Relaxed structures from a DFT study of interstitial H near the interface of SiO2 on Si(111)

They can include metastable forms and reference structures, such as a clean host or a free molecule. Learned potentials proposed many of the starting structures, and made any amorphous part.

A periodic cell (H7O85Si182, charge -1), relaxed in r2SCAN:
274
Lattice="11.5491 0 0 0 13.3358 0 -0.2515 0.7446 30.4363" pbc="T T T"
Si 7.578 0.194 0.639
Si 9.528 3.659 0.568
Si 9.557 10.26 0.647
Si 11.412 0.285 0.689
Si 1.931 3.456 0.726
Si 11.492 6.88 0.736
Si 3.619 6.973 0.67
Si 1.829 10.278 0.71
Si 5.569 10.333 0.666
Si 3.754 0.388 0.776
Si 5.64 3.606 0.762
Si 7.622 6.844 0.784
Si 7.559 9.16 1.301
Si 7.618 2.472 1.351
Si 11.433 2.512 1.429
Si 5.587 5.865 1.398
Si 1.819 12.52 1.428
Si 1.828 5.72 1.478
Si 11.462 9.132 1.462
Si 3.721 9.16 1.525
Si 5.643 12.516 1.501
Si 9.514 12.47 1.462
Si 9.557 5.806 1.563
Si 3.8 2.506 1.731
Si 7.591 9.149 3.714
Si 7.624 2.476 3.751
Si 11.452 2.492 3.808
Si 1.838 5.769 3.837
Si 5.658 5.827 3.778
Si 11.452 9.138 3.817
Si 1.827 12.498 3.803
Si 9.525 12.477 3.816
Si 9.561 5.792 3.889
Si 3.752 9.158 3.861
Si 5.668 12.497 3.852
Si 3.773 2.492 4.021
Si 1.808 1.364 4.647
Si 9.529 1.369 4.592
Si 7.588 4.701 4.571
Si 1.825 8.013 4.597
Si 5.689 8.04 4.592
Si 9.508 8.045 4.588
Si 3.738 11.384 4.632
Si 7.598 11.352 4.582
Si 11.454 11.368 4.595
Si 5.724 1.369 4.655
Si 3.771 4.733 4.681
Si 11.471 4.685 4.663
Si 7.607 4.702 6.937
Si 7.613 11.354 6.949
Si 1.819 1.358 7.006
Si 5.712 1.362 7.002
Si 9.533 1.366 6.957
Si 3.77 4.715 7.017
Si 11.47 4.693 7.003
Si 1.835 8.023 6.953
Si 5.696 8.041 6.955
Si 9.525 8.042 6.96
Si 3.752 11.376 6.99
Si 11.455 11.368 6.956
Si 9.524 3.591 7.741
Si 1.819 10.244 7.746
Si 7.624 0.234 7.761
Si 11.439 0.243 7.776
Si 3.764 0.262 7.782
Si 1.842 3.587 7.782
Si 5.703 3.592 7.761
Si 3.766 6.939 7.763
Si 7.605 6.921 7.759
Si 11.458 6.929 7.753
Si 5.686 10.26 7.757
Si 9.535 10.258 7.764
Si 1.848 3.588 10.13
Si 5.718 3.59 10.106
Si 9.537 3.594 10.093
Si -0.073 6.929 10.114
Si 3.772 6.926 10.112
Si 7.612 6.925 10.128
Si 1.82 10.236 10.102
Si 5.695 10.259 10.119
Si 9.545 10.26 10.131
Si 7.622 13.569 10.115
Si 11.441 13.575 10.137
Si 3.769 0.259 10.15
Si 3.791 2.506 10.898
Si 7.634 2.457 10.886
Si 11.45 2.478 10.88
Si 1.854 5.811 10.912
Si 5.681 5.8 10.913
Si 9.552 5.82 10.883
Si 3.756 9.148 10.879
Si 11.451 9.134 10.948
Si 7.622 9.154 10.918
Si 1.827 12.453 10.884
Si 5.698 12.473 10.932
Si 9.517 12.47 10.963
Si -0.086 2.477 13.226
Si 3.812 2.531 13.244
Si 7.657 2.451 13.235
Si 9.575 5.823 13.232
Si 3.756 9.144 13.221
Si 1.824 12.435 13.232
Si 1.873 5.809 13.277
Si 5.681 5.787 13.275
Si -0.104 9.122 13.328
Si 7.633 9.157 13.283
Si 5.702 12.474 13.302
Si 9.498 12.476 13.339
Si 1.879 1.361 13.85
Si 7.658 4.685 13.94
Si 5.712 1.39 14.028
Si -0.061 4.694 14.025
Si 5.688 8.035 13.959
Si 3.76 11.348 14.031
Si 9.568 1.378 14.117
Si 1.862 8.026 14.066
Si 9.506 8.002 14.14
Si 11.424 11.361 14.078
Si 3.762 4.718 14.194
Si 7.585 11.342 14.199
Si 1.926 1.335 16.135
Si 7.692 4.648 16.254
Si 5.689 8.032 16.277
Si 5.717 1.398 16.372
Si -0.024 4.704 16.373
Si 1.881 8.028 16.425
Si 3.735 11.331 16.38
Si 11.371 11.35 16.438
Si 9.606 1.398 16.511
Si 9.477 7.934 16.539
Si 3.767 4.723 16.646
Si 7.549 11.317 16.627
Si 3.797 13.572 17.038
Si 1.763 10.267 17.118
Si 0.066 13.61 17.076
Si 1.803 3.441 17.164
Si 5.799 3.628 17.163
Si 9.615 3.667 17.246
Si 7.446 6.779 17.167
Si -0.04 6.914 17.186
Si 7.613 13.632 17.18
Si 3.852 7.042 17.33
Si 5.553 10.145 17.292
Si 9.492 10.148 17.332
H 3.75 13.604 18.517
O 1.492 2.991 18.739
O 6.912 6.457 18.718
O 0.539 13.777 18.657
O 7.448 0.524 18.805
O 6.148 3.858 18.769
O 1.648 10.317 18.751
O 9.738 3.896 18.885
O 4.14 7.434 18.932
O 5.237 9.844 18.905
O 9.566 9.929 18.98
Si 0.163 6.818 19.52
Si 1.188 1.623 19.561
Si 6.562 5.159 19.659
H 1.206 5.842 19.91
Si 4.538 8.721 19.88
O 10.245 6.269 20.047
O 0.588 8.29 20.111
O 7.979 11.652 20.081
Si 9.525 4.812 20.221
Si 1.607 9.561 20.174
Si 8.044 13.26 20.167
O 2.547 1.098 20.255
Si 8.908 10.366 20.396
O 9.562 13.752 20.366
O 7.931 4.887 20.469
O 3.135 9.183 20.538
O 0.129 1.885 20.744
O 5.309 5.364 20.669
O 7.993 9.222 21.067
O 5.535 8.497 21.156
O 1.108 10.64 21.255
O 7.209 13.785 21.406
Si 10.644 0.875 21.472
O 4.778 1.402 21.517
O 10.146 4.151 21.534
O 10.047 10.726 21.461
Si 3.18 1.486 21.686
O -0.146 12.89 22
O 2.731 2.991 22.098
Si 6.721 9.156 22.075
Si -0.121 11.275 22.075
Si 5.195 5.519 22.282
Si 6.032 0.881 22.382
O 1.406 6.933 22.614
O 6.346 10.636 22.616
O 10.003 1.775 22.662
O 6.652 6.096 22.66
O 3.953 6.467 22.727
O 2.656 13.807 22.839
Si 10.439 3.336 22.887
H 0.677 7.392 23.039
O 5.112 4.114 23.078
O 0.437 3.396 23.235
O 5.571 12.984 23.283
O 6.609 2.018 23.351
Si 2.007 3.421 23.496
O 7.098 8.396 23.471
Si 2.578 6.407 23.616
O 0.002 10.797 23.597
Si 6.065 11.587 23.895
O 2.428 4.857 24.02
Si 7.022 6.872 24.02
Si 5.994 3.273 24.139
O 9.715 4.015 24.142
Si 2.31 0.749 24.411
O 2.398 2.344 24.634
O 8.431 6.32 24.63
O 0.789 13.657 24.702
O 7.235 4.048 24.783
O 4.856 11.069 24.817
H 9.911 13.074 24.836
O 2.331 10.994 24.882
O 7.36 11.804 24.855
O 5.799 6.561 25.043
O 2.468 7.192 25.013
Si 0.777 10.599 25.002
Si 8.645 4.758 25.072
O 3.376 13.311 25.34
O 5.036 2.822 25.354
O 0.731 9.056 25.389
Si 3.582 11.716 25.581
Si 11.138 13.083 25.628
O 0.065 11.588 26.069
Si 1.688 7.999 26.195
Si 7.58 12.038 26.452
O 9.066 4.626 26.622
Si 5.678 6.239 26.645
O 7.635 13.616 26.814
O 10.912 0.666 26.929
Si 5.089 3.226 26.922
O 8.975 11.326 26.876
O 5.815 4.667 27.027
O 0.523 7.181 27.025
O 4.272 6.733 27.187
O 6.979 7.009 27.184
O 2.717 8.634 27.217
O 3.776 11.522 27.169
O 6.384 11.407 27.299
O 3.624 3.288 27.576
O 5.905 2.084 27.713
O 9.515 7.098 27.743
O 10.919 3.168 27.825
O 10.689 9.416 27.808
O 1.543 1.765 27.909
Si 9.415 3.75 27.935
Si 7.311 1.354 27.978
Si -0.057 1.668 28.039
O 8.452 2.471 27.971
Si 10.949 7.805 28.005
O 4.993 9.287 27.951
Si 5.029 10.869 27.98
Si 9.337 10.282 28.059
Si 8.046 7.62 28.183
Si 3.986 7.996 28.239
O 8.097 9.24 28.167
Si 2.673 2.622 28.683
H 5.07 7.42 29.242
O 9.271 4.543 29.346
O 9.447 11.115 29.442
O 7.278 14.007 29.443
O 11.067 1.071 29.481
O -0.21 7.537 29.544
O 2.921 7.91 29.542
O 5.022 11.385 29.514
O 3.49 1.56 29.61
O 1.97 3.801 29.571
H 5.219 4.278 29.72
O 7.659 7.167 29.666
H 1.604 10.988 29.656

A periodic cell (H7O85Si182, charge -1), relaxed in r2SCAN:
274
Lattice="11.5491 0 0 0 13.3358 0 -0.2515 0.7446 30.4363" pbc="T T T"
Si 7.616 0.203 0.641
Si 9.553 3.622 0.569
Si 7.931 7.032 0.598
Si 11.444 0.29 0.697
Si 1.975 3.466 0.732
Si 0.048 6.864 0.728
Si 3.85 6.914 0.734
Si 1.844 10.258 0.72
Si 5.593 10.332 0.714
Si 9.539 10.251 0.66
Si 3.784 0.399 0.78
Si 5.69 3.661 0.805
Si 7.638 2.469 1.368
Si 11.478 2.515 1.431
Si 11.462 9.119 1.444
Si 7.566 9.206 1.416
Si 1.854 12.513 1.421
Si 1.954 5.74 1.455
Si 9.652 5.778 1.513
Si 5.856 5.911 1.471
Si 3.746 9.136 1.522
Si 5.673 12.528 1.494
Si 9.551 12.469 1.457
Si 3.848 2.52 1.728
Si 7.646 2.475 3.764
Si 11.475 2.498 3.809
Si 1.886 5.773 3.822
Si 5.705 5.833 3.812
Si 9.58 5.786 3.849
Si 11.467 9.137 3.805
Si 7.594 9.168 3.785
Si 1.846 12.498 3.798
Si 9.545 12.479 3.815
Si 3.772 9.149 3.864
Si 5.691 12.5 3.852
Si 3.796 2.498 4.019
Si 1.83 1.367 4.643
Si 9.553 1.369 4.593
Si 7.625 4.7 4.586
Si 11.499 4.7 4.639
Si 1.84 8.014 4.592
Si 5.702 8.04 4.629
Si 9.527 8.038 4.583
Si 3.759 11.382 4.623
Si 7.619 11.372 4.611
Si 11.473 11.366 4.59
Si 5.742 1.371 4.659
Si 3.807 4.737 4.688
Si 7.636 4.702 6.947
Si 1.837 1.359 7.002
Si 5.729 1.364 7.006
Si 9.554 1.369 6.959
Si -0.053 4.7 6.987
Si 3.79 4.716 7.022
Si 1.85 8.024 6.95
Si 5.707 8.044 6.982
Si 9.545 8.038 6.955
Si 3.77 11.377 6.985
Si 7.63 11.37 6.97
Si 11.473 11.368 6.952
Si 9.554 3.594 7.741
Si 1.837 10.246 7.742
Si 7.643 0.246 7.774
Si 11.457 0.244 7.775
Si 3.781 0.263 7.78
Si 1.859 3.589 7.779
Si 5.724 3.595 7.762
Si 3.777 6.938 7.772
Si 7.624 6.923 7.763
Si 11.475 6.93 7.753
Si 5.702 10.267 7.765
Si 9.553 10.258 7.76
Si 3.781 0.261 10.149
Si 1.858 3.589 10.128
Si 5.732 3.593 10.107
Si 9.556 3.597 10.093
Si -0.059 6.93 10.114
Si 3.78 6.927 10.119
Si 7.627 6.928 10.132
Si 1.833 10.239 10.099
Si 5.706 10.265 10.124
Si 9.558 10.262 10.129
Si 7.635 13.579 10.124
Si 11.454 13.577 10.136
Si -0.085 2.479 10.884
Si 3.802 2.509 10.894
Si 7.65 2.465 10.889
Si 1.863 5.81 10.915
Si 5.693 5.804 10.913
Si 9.566 5.822 10.885
Si -0.086 9.136 10.945
Si 3.767 9.152 10.88
Si 7.634 9.158 10.917
Si 1.839 12.455 10.883
Si 5.71 12.479 10.935
Si 9.529 12.473 10.962
Si -0.08 2.479 13.23
Si 3.818 2.534 13.241
Si 7.665 2.458 13.238
Si 9.584 5.825 13.233
Si 3.763 9.148 13.222
Si 1.831 12.437 13.231
Si 1.878 5.809 13.278
Si 5.689 5.791 13.275
Si -0.098 9.126 13.325
Si 7.64 9.161 13.282
Si 5.709 12.478 13.303
Si 9.505 12.479 13.339
Si 1.886 1.363 13.851
Si 7.665 4.691 13.942
Si 5.718 1.396 14.024
Si -0.054 4.695 14.031
Si 5.695 8.039 13.958
Si 3.767 11.353 14.032
Si 9.573 1.381 14.122
Si 1.867 8.028 14.061
Si 9.511 8.005 14.136
Si 11.429 11.364 14.076
Si 3.769 4.721 14.191
Si 7.591 11.347 14.199
Si 1.925 1.338 16.135
Si 7.693 4.653 16.256
Si 5.689 8.037 16.277
Si 5.713 1.404 16.367
Si -0.022 4.705 16.38
Si 1.88 8.03 16.417
Si 3.736 11.338 16.38
Si 11.371 11.354 16.435
Si 9.602 1.401 16.517
Si 9.473 7.937 16.534
Si 3.771 4.726 16.642
Si 7.548 11.323 16.628
Si 3.796 13.579 17.041
Si 1.763 10.269 17.108
Si 0.063 13.613 17.077
Si 1.81 3.444 17.164
Si 5.8 3.631 17.163
Si 9.613 3.672 17.249
Si 7.443 6.783 17.17
Si -0.042 6.921 17.181
Si 7.604 13.639 17.181
Si 3.849 7.045 17.323
Si 9.49 10.15 17.326
Si 5.551 10.15 17.291
H 3.751 13.617 18.521
O 1.518 2.989 18.743
O 6.905 6.459 18.724
O 1.643 10.31 18.743
O 0.536 13.78 18.66
O 7.414 0.534 18.807
O 6.148 3.857 18.771
O 9.728 3.904 18.89
O 4.128 7.438 18.929
O 5.231 9.849 18.905
O 9.561 9.919 18.976
Si 0.151 6.824 19.512
Si 1.185 1.627 19.561
Si 6.553 5.159 19.66
H 1.187 5.84 19.903
Si 4.526 8.725 19.873
O 10.23 6.284 20.043
O 0.584 8.289 20.123
O 7.975 11.656 20.055
Si 9.515 4.824 20.221
Si 1.601 9.563 20.166
Si 8.021 13.263 20.16
O 2.524 1.083 20.282
Si 8.899 10.371 20.382
O 9.531 13.779 20.355
O 7.92 4.892 20.479
O 3.127 9.187 20.542
O 0.11 1.914 20.726
O 5.288 5.358 20.663
O 7.978 9.239 21.07
O 5.52 8.495 21.151
O 1.101 10.65 21.24
Si 10.626 0.899 21.447
O 10.036 10.742 21.448
O 7.184 13.745 21.417
O 4.761 1.383 21.537
O 10.15 4.173 21.535
Si 3.164 1.459 21.709
Si -0.129 11.301 22.042
O -0.151 12.914 21.956
O 2.716 2.959 22.14
Si 6.699 9.17 22.066
Si 5.168 5.515 22.273
Si 6.023 0.873 22.396
O 6.616 6.116 22.644
O 1.354 6.826 22.606
O 6.303 10.648 22.602
O 9.992 1.788 22.65
O 3.907 6.443 22.732
Si 10.427 3.347 22.884
O 2.648 13.773 22.863
H 0.586 7.249 22.998
O 5.106 4.113 23.077
O 6.619 2.027 23.336
O 0.421 3.403 23.26
O 5.557 12.998 23.329
Si 1.988 3.385 23.533
O 7.071 8.414 23.468
Si 2.535 6.349 23.615
O -0.006 10.85 23.572
Si 6.037 11.578 23.898
Si 6.992 6.887 24.002
Si 5.99 3.269 24.133
O 9.689 4.025 24.131
O 2.437 4.812 24.073
Si 2.27 0.706 24.427
O 8.4 6.327 24.602
O 2.357 2.298 24.669
O 0.746 13.612 24.688
O 7.215 4.057 24.797
O 4.822 11.047 24.813
O 2.301 10.884 24.945
O 7.339 11.765 24.852
H 9.865 13.065 24.862
O 5.742 6.574 25.009
O 2.37 7.157 25.015
Si 0.72 10.588 24.983
Si 8.629 4.772 25.067
O 5.028 2.798 25.339
O 0.58 9.027 25.307
O 3.308 13.247 25.374
Si 3.547 11.659 25.6
Si 11.1 13.062 25.642
Si 1.47 7.942 26.113
O 0.027 11.56 26.07
Si 7.56 12.008 26.446
O 9.081 4.662 26.611
Si 5.711 6.235 26.607
O 7.569 13.584 26.807
Si 5.066 3.211 26.907
O 8.956 11.317 26.883
O 10.913 13.983 26.941
O 5.757 4.671 26.998
O 0.339 7.138 26.964
O 7.06 6.956 27.054
O 2.486 8.6 27.188
O 3.758 11.44 27.189
O 4.362 6.791 27.264
O 6.36 11.343 27.27
O 3.602 3.272 27.555
O 5.896 2.094 27.712
O 8.454 2.458 27.842
O 10.921 3.162 27.793
O 10.61 9.369 27.838
O 1.541 1.75 27.921
Si 9.414 3.739 27.904
Si 7.305 1.356 27.957
Si -0.06 1.664 28.044
O 9.45 7.03 28.03
Si 3.79 8.093 28.012
O 4.935 9.228 27.953
O 8 9.211 28.018
Si 5.035 10.836 28.001
Si 10.882 7.772 28.087
Si 9.253 10.242 28.067
Si 7.943 7.604 28.22
Si 2.673 2.612 28.689
O 9.245 4.47 29.34
O 9.323 11.084 29.442
O 7.314 14.047 29.435
O 11.055 1.087 29.486
O 0.008 7.539 29.526
O 3.421 7.731 29.525
O 5.073 11.309 29.531
O 3.507 1.558 29.606
O 1.985 3.801 29.568
O 7.146 7.178 29.557
H 1.631 10.971 29.662
H 5.267 4.35 29.759
H 8.91 8.488 30.261

A periodic cell (H7O85Si182, charge +1), relaxed in r2SCAN:
274
Lattice="11.5491 0 0 0 13.3358 0 -0.2515 0.7446 30.4363" pbc="T T T"
Si 9.503 3.526 0.471
Si 7.58 0.212 0.612
Si 11.406 0.276 0.65
Si 6.994 7.274 0.607
Si 9.565 10.275 0.643
Si 1.92 3.462 0.676
Si 0.086 6.933 0.654
Si 3.657 6.948 0.73
Si 1.812 10.302 0.677
Si 5.534 10.408 0.684
Si 3.733 0.425 0.75
Si 5.634 3.605 0.759
Si 9.667 5.756 1.143
Si 7.595 2.467 1.377
Si 11.44 2.497 1.394
Si 1.815 12.54 1.412
Si 1.852 5.699 1.503
Si 3.703 9.178 1.498
Si 11.46 9.153 1.461
Si 7.53 9.349 1.45
Si 9.507 12.488 1.453
Si 5.62 12.585 1.485
Si 5.539 5.798 1.586
Si 3.773 2.531 1.721
Si 9.452 5.891 3.6
Si 7.598 2.496 3.762
Si 11.42 2.53 3.771
Si 1.813 5.803 3.846
Si 3.725 9.191 3.844
Si 7.565 9.235 3.809
Si 11.44 9.171 3.812
Si 1.805 12.534 3.786
Si 5.646 12.54 3.84
Si 9.51 12.507 3.811
Si 5.625 5.856 3.905
Si 3.746 2.525 4.014
Si 7.596 4.735 4.534
Si 11.371 4.759 4.527
Si 9.487 8.076 4.54
Si 1.776 1.403 4.631
Si 9.513 1.399 4.581
Si 1.806 8.048 4.596
Si 5.657 8.098 4.624
Si 3.717 11.422 4.616
Si 7.575 11.434 4.622
Si 11.44 11.403 4.588
Si 5.693 1.404 4.658
Si 3.72 4.748 4.72
Si 9.522 1.4 6.949
Si 7.616 4.746 6.911
Si 11.414 4.75 6.912
Si 9.511 8.057 6.926
Si 11.443 11.398 6.948
Si 1.796 1.393 6.99
Si 5.695 1.396 7.002
Si 3.742 4.743 7.042
Si 1.819 8.057 6.952
Si 5.673 8.084 6.98
Si 3.737 11.412 6.977
Si 7.597 11.407 6.975
Si 1.787 3.63 7.739
Si 5.7 3.632 7.736
Si 9.515 3.625 7.725
Si 7.594 6.956 7.747
Si 11.439 6.959 7.733
Si 1.808 10.279 7.737
Si 9.522 10.282 7.738
Si 3.744 0.298 7.771
Si 7.612 0.283 7.772
Si 11.424 0.274 7.769
Si 3.745 6.972 7.77
Si 5.668 10.306 7.765
Si 3.758 0.292 10.139
Si 7.615 0.273 10.122
Si 11.433 0.268 10.131
Si 1.817 3.625 10.099
Si 5.718 3.626 10.086
Si 9.532 3.627 10.08
Si -0.083 6.955 10.1
Si 3.761 6.958 10.118
Si 7.607 6.956 10.12
Si 1.814 10.268 10.094
Si 5.684 10.298 10.124
Si 9.538 10.284 10.112
Si 3.777 2.547 10.86
Si 7.629 2.495 10.882
Si 11.438 2.506 10.873
Si 1.84 5.839 10.903
Si 5.676 5.832 10.902
Si 9.544 5.848 10.874
Si 3.749 9.182 10.876
Si 7.615 9.187 10.904
Si 11.446 9.162 10.93
Si 1.821 12.483 10.876
Si 5.688 12.514 10.931
Si 9.511 12.496 10.951
Si -0.09 2.504 13.219
Si 7.658 2.485 13.233
Si 3.809 2.565 13.216
Si 9.575 5.847 13.224
Si 3.757 9.175 13.217
Si 1.828 12.461 13.225
Si 1.869 5.833 13.27
Si 5.683 5.815 13.265
Si -0.1 9.149 13.311
Si 7.634 9.187 13.269
Si 5.7 12.511 13.302
Si 9.5 12.501 13.331
Si 1.881 1.391 13.828
Si 7.657 4.715 13.94
Si 5.691 8.063 13.945
Si 5.709 1.431 14.023
Si -0.062 4.717 14.022
Si 3.765 11.376 14.031
Si 9.567 1.403 14.114
Si 9.509 8.03 14.113
Si 1.863 8.052 14.052
Si 11.429 11.386 14.066
Si 3.764 4.745 14.177
Si 7.585 11.372 14.186
Si 1.935 1.362 16.112
Si 7.702 4.679 16.257
Si 5.7 8.056 16.263
Si 5.722 1.444 16.375
Si -0.014 4.724 16.374
Si 1.892 8.051 16.41
Si 3.753 11.357 16.384
Si 11.389 11.373 16.427
Si 9.611 1.42 16.512
Si 9.489 7.962 16.506
Si 3.78 4.747 16.63
Si 7.557 11.344 16.613
Si 3.805 13.604 17.024
Si 1.824 3.462 17.15
Si 1.782 10.288 17.109
Si 0.079 13.633 17.058
Si 5.812 3.675 17.186
Si 9.621 3.691 17.245
Si 7.469 6.818 17.154
Si -0.034 6.942 17.163
Si 7.612 13.658 17.173
Si 3.865 7.06 17.311
Si 5.572 10.162 17.29
Si 9.504 10.171 17.298
H 3.747 13.646 18.503
O 0.574 13.788 18.635
O 1.549 2.997 18.729
O 6.966 6.521 18.723
O 1.686 10.315 18.745
O 7.426 0.535 18.802
O 6.152 3.943 18.795
O 9.724 3.919 18.888
O 4.17 7.432 18.918
O 5.287 9.837 18.907
O 9.573 9.92 18.942
Si 1.224 1.63 19.54
Si 0.208 6.82 19.488
Si 6.606 5.237 19.674
H 1.263 5.833 19.823
Si 4.584 8.709 19.872
O 7.989 11.648 20.049
O 10.312 6.27 20.068
O 0.651 8.274 20.11
Si 8.05 13.255 20.144
Si 9.553 4.833 20.228
Si 1.661 9.551 20.161
O 2.563 1.084 20.264
O 9.573 13.747 20.314
Si 8.928 10.368 20.354
O 7.964 4.966 20.507
O 3.188 9.18 20.54
O 0.143 1.905 20.705
O 5.391 5.482 20.723
O 8.025 9.232 21.058
O 5.579 8.457 21.156
O 1.16 10.618 21.255
Si 10.669 0.864 21.404
O 10.081 10.734 21.402
O 7.242 13.751 21.418
O 4.801 1.359 21.545
O 10.155 4.144 21.54
Si 3.201 1.439 21.695
O -0.093 12.89 21.915
Si -0.089 11.279 22.011
O 2.748 2.934 22.138
Si 6.754 9.155 22.058
Si 5.197 5.558 22.323
Si 6.077 0.872 22.394
O 10.028 1.73 22.62
O 1.343 6.733 22.55
O 6.297 10.626 22.568
O 3.918 6.459 22.761
O 2.677 13.747 22.843
Si 10.451 3.286 22.859
O 6.563 6.155 22.907
H 0.513 7.063 22.902
O 5.111 4.109 23.036
O 0.442 3.379 23.245
O 6.663 2.044 23.327
O 5.636 13.003 23.352
Si 2.007 3.354 23.521
O 7.195 8.458 23.486
Si 2.522 6.306 23.574
O -0.008 10.834 23.552
Si 6.048 11.546 23.868
Si 6.014 3.292 24.093
O 9.7 3.903 24.137
O 2.454 4.781 24.073
Si 7.155 6.977 24.141
Si 2.277 0.679 24.397
O 8.594 6.326 24.563
O 2.362 2.266 24.664
O 0.752 13.573 24.651
O 7.208 4.14 24.752
O 4.818 11.032 24.777
O 7.35 11.646 24.842
H 9.852 13.032 24.847
O 2.295 10.842 24.941
Si 8.674 4.75 25.008
O 2.397 7.148 24.954
Si 0.711 10.56 24.957
O 5.053 2.821 25.304
O 0.569 8.998 25.298
O 3.3 13.219 25.361
O 6.231 6.856 25.487
Si 3.544 11.633 25.565
Si 11.105 13.031 25.598
Si 1.496 7.91 26.039
O 0.008 11.527 26.05
Si 7.542 11.838 26.434
O 9.061 4.663 26.58
O 7.545 13.397 26.848
Si 5.09 3.172 26.877
Si 5.878 6.202 26.932
O 0.403 7.051 26.902
O 8.908 11.083 26.872
O 10.926 13.946 26.908
O 5.841 4.601 27.039
O 2.494 8.534 27.151
O 3.762 11.414 27.16
O 6.374 11.119 27.257
O 4.421 6.722 27.368
O 3.627 3.282 27.533
O 8.435 2.352 27.617
O 5.871 1.99 27.65
O 10.887 3.128 27.767
Si 9.359 3.647 27.8
O 10.651 9.276 27.78
Si 7.29 1.268 27.887
O 1.533 1.768 27.891
Si -0.064 1.638 28
O 7.004 6.648 28.023
Si 3.75 8.026 28.028
O 4.856 9.189 28.039
Si 5 10.789 27.991
Si 11.045 7.719 28.058
Si 9.314 10.136 28.104
O 9.658 6.879 28.202
O 8.152 9.013 28.404
Si 2.665 2.636 28.643
Si 8.226 7.425 28.66
O 9.085 4.309 29.26
O 7.345 0.745 29.414
O 11.046 1.058 29.445
O 9.443 11.045 29.432
O 1.973 3.835 29.519
O 0.234 7.655 29.487
O 3.312 7.661 29.529
O 5.072 11.351 29.498
O 3.485 1.592 29.586
H 1.578 11 29.622
H 5.224 4.393 29.715
H 6.081 8.318 29.759
O 8.173 7.22 30.375
